Relaxed surfaces of Fe3B2 (Cmmm)

Miller indices refer to the conventional cell with roughly a = 2.9 Å, b = 10.8 Å, c = 2.9 Å. A slab's termination, or an adsorbate's site, needn't be the most stable one. Unless it was free, the lattice is the bulk crystal's, which may come from another functional.

A (111) slab (10 B and 15 Fe atoms, net moment 29.5 μB), relaxed in RPBE:
25
Lattice="4.1168 0 0 -1.0521 5.4845 0 0 0 23.0466" pbc="T T F"
B 1.056 2.998 7.118
Fe 3.156 3.58 7.351
Fe 1.103 5.071 7.547
B 2.156 1.751 7.624
Fe 0.104 1.191 7.84
B 3.143 2.542 9.078
Fe 1.111 3.224 9.274
Fe 3.17 4.716 9.498
Fe 2.154 0.752 9.767
B 0.102 1.382 9.904
B 1.14 2.177 11.127
Fe 3.201 2.817 11.238
Fe 1.144 4.326 11.523
Fe 0.138 0.351 11.809
B 2.199 0.991 11.92
B 3.238 1.786 13.142
Fe 1.185 2.416 13.279
Fe 3.234 3.936 13.549
Fe 1.176 5.429 13.773
B 0.197 0.626 13.969
Fe 3.235 1.977 15.207
B 1.183 1.417 15.423
Fe 1.184 3.581 15.5
Fe -0.868 5.072 15.695
B 2.283 0.17 15.929

A (111) slab with H added as an adsorbate (20 B, 30 Fe and 1 H atoms, net moment 58.8 μB), relaxed in RPBE with the first 26 atoms held:
51
Lattice="3.0647 5.4845 0 -5.1689 5.4845 0 0 0 23.0466" pbc="T T F"
B 1.056 2.998 5.868
B 0.004 8.483 5.868
Fe -0.961 3.58 6.101
Fe -2.013 9.065 6.101
Fe -3.013 5.071 6.297
Fe 1.103 5.071 6.297
B -3.013 7.235 6.374
B 1.104 7.235 6.374
Fe 0.104 1.191 6.59
Fe -0.948 6.676 6.59
B -0.974 2.542 7.828
B -2.026 8.026 7.828
Fe -3.006 3.224 8.024
Fe 1.111 3.224 8.024
Fe -0.946 4.716 8.248
Fe -1.998 10.2 8.248
Fe -3.014 6.237 8.517
Fe 1.102 6.237 8.517
B 0.102 1.382 8.654
B -0.951 6.866 8.654
B 1.14 2.177 9.877
B 0.088 7.662 9.877
Fe -0.916 2.817 9.988
Fe -1.968 8.301 9.988
Fe -2.973 4.326 10.273
Fe 1.144 4.326 10.273
Fe 0.138 0.352 10.561
Fe -0.912 5.84 10.554
B -2.97 6.476 10.67
B 1.15 6.475 10.67
B -0.878 1.785 11.897
B -1.929 7.27 11.891
Fe 1.188 2.416 12.034
Fe 0.135 7.899 12.033
Fe -0.88 3.944 12.258
Fe -1.938 9.418 12.307
Fe -2.938 5.423 12.518
Fe 1.176 5.429 12.527
B 0.196 0.625 12.72
B -0.857 6.102 12.713
Fe -0.88 1.981 13.962
Fe -1.932 7.436 13.955
B -3.979 6.882 14.146
B 0.132 6.88 14.153
Fe -2.949 3.569 14.266
Fe 1.176 3.568 14.292
Fe -1.913 10.544 14.444
Fe -0.866 5.057 14.45
B -2.881 5.647 14.678
B 1.242 5.651 14.678
H -0.596 3.402 15.023

A (111) slab with CH3 added as an adsorbate (20 B, 1 C, 30 Fe and 3 H atoms, net moment 58.6 μB), relaxed in RPBE with the first 26 atoms held:
54
Lattice="3.0647 5.4845 0 -5.1689 5.4845 0 0 0 23.0466" pbc="T T F"
B 1.056 2.998 5.868
B 0.004 8.483 5.868
Fe -0.961 3.58 6.101
Fe -2.013 9.065 6.101
Fe -3.013 5.071 6.297
Fe 1.103 5.071 6.297
B -3.013 7.235 6.374
B 1.104 7.235 6.374
Fe 0.104 1.191 6.59
Fe -0.948 6.676 6.59
B -0.974 2.542 7.828
B -2.026 8.026 7.828
Fe -3.006 3.224 8.024
Fe 1.111 3.224 8.024
Fe -0.946 4.716 8.248
Fe -1.998 10.2 8.248
Fe -3.014 6.237 8.517
Fe 1.102 6.237 8.517
B 0.102 1.382 8.654
B -0.951 6.866 8.654
B 1.14 2.177 9.877
B 0.088 7.662 9.877
Fe -0.916 2.817 9.988
Fe -1.968 8.301 9.988
Fe -2.973 4.326 10.273
Fe 1.144 4.326 10.273
Fe 0.139 0.355 10.557
Fe -0.917 5.832 10.555
B -2.972 6.469 10.676
B 1.148 6.469 10.666
B -0.879 1.785 11.892
B -1.928 7.273 11.876
Fe 1.177 2.422 12.017
Fe 0.139 7.886 12.007
Fe -0.89 3.939 12.309
Fe -1.93 9.428 12.278
Fe 1.168 5.426 12.519
Fe -2.933 5.47 12.575
B 0.207 0.629 12.718
B -0.867 6.112 12.729
Fe -0.884 1.965 13.937
Fe -1.935 7.534 13.925
B -3.974 6.879 14.145
Fe -2.958 3.57 14.158
B 0.131 6.915 14.153
Fe 1.165 3.578 14.255
Fe -1.955 10.544 14.428
Fe -0.857 5.089 14.456
B 1.227 5.664 14.68
B -2.922 5.678 14.905
C -2.28 5.483 16.397
H -1.193 5.173 16.451
H -2.802 4.71 16.98
H -2.309 6.433 16.951

A (111) slab (20 B and 30 Fe atoms, net moment 58.8 μB), relaxed in RPBE with the first 26 atoms held:
50
Lattice="3.0647 5.4845 0 -5.1689 5.4845 0 0 0 23.0466" pbc="T T F"
B 1.056 2.998 5.868
B 0.004 8.483 5.868
Fe -0.961 3.58 6.101
Fe -2.013 9.065 6.101
Fe -3.013 5.071 6.297
Fe 1.103 5.071 6.297
B -3.013 7.235 6.374
B 1.104 7.235 6.374
Fe 0.104 1.191 6.59
Fe -0.948 6.676 6.59
B -0.974 2.542 7.828
B -2.026 8.026 7.828
Fe -3.006 3.224 8.024
Fe 1.111 3.224 8.024
Fe -0.946 4.716 8.248
Fe -1.998 10.2 8.248
Fe -3.014 6.237 8.517
Fe 1.102 6.237 8.517
B 0.102 1.382 8.654
B -0.951 6.866 8.654
B 1.14 2.177 9.877
B 0.088 7.662 9.877
Fe -0.916 2.817 9.988
Fe -1.968 8.301 9.988
Fe -2.973 4.326 10.273
Fe 1.144 4.326 10.273
Fe 0.138 0.353 10.558
Fe -0.914 5.837 10.557
B -2.97 6.476 10.671
B 1.147 6.475 10.67
B -0.88 1.786 11.894
B -1.931 7.27 11.892
Fe 1.184 2.415 12.028
Fe 0.133 7.899 12.027
Fe -0.884 3.936 12.301
Fe -1.937 9.42 12.299
Fe -2.941 5.428 12.522
Fe 1.174 5.428 12.521
B 0.195 0.624 12.719
B -0.857 6.11 12.72
Fe -0.883 1.972 13.956
Fe -1.935 7.461 13.956
Fe -2.935 3.58 14.249
B -3.986 6.9 14.174
B 0.13 6.901 14.174
Fe 1.179 3.579 14.252
Fe -0.869 5.074 14.445
Fe -1.922 10.555 14.447
B -2.887 5.653 14.678
B 1.229 5.652 14.679
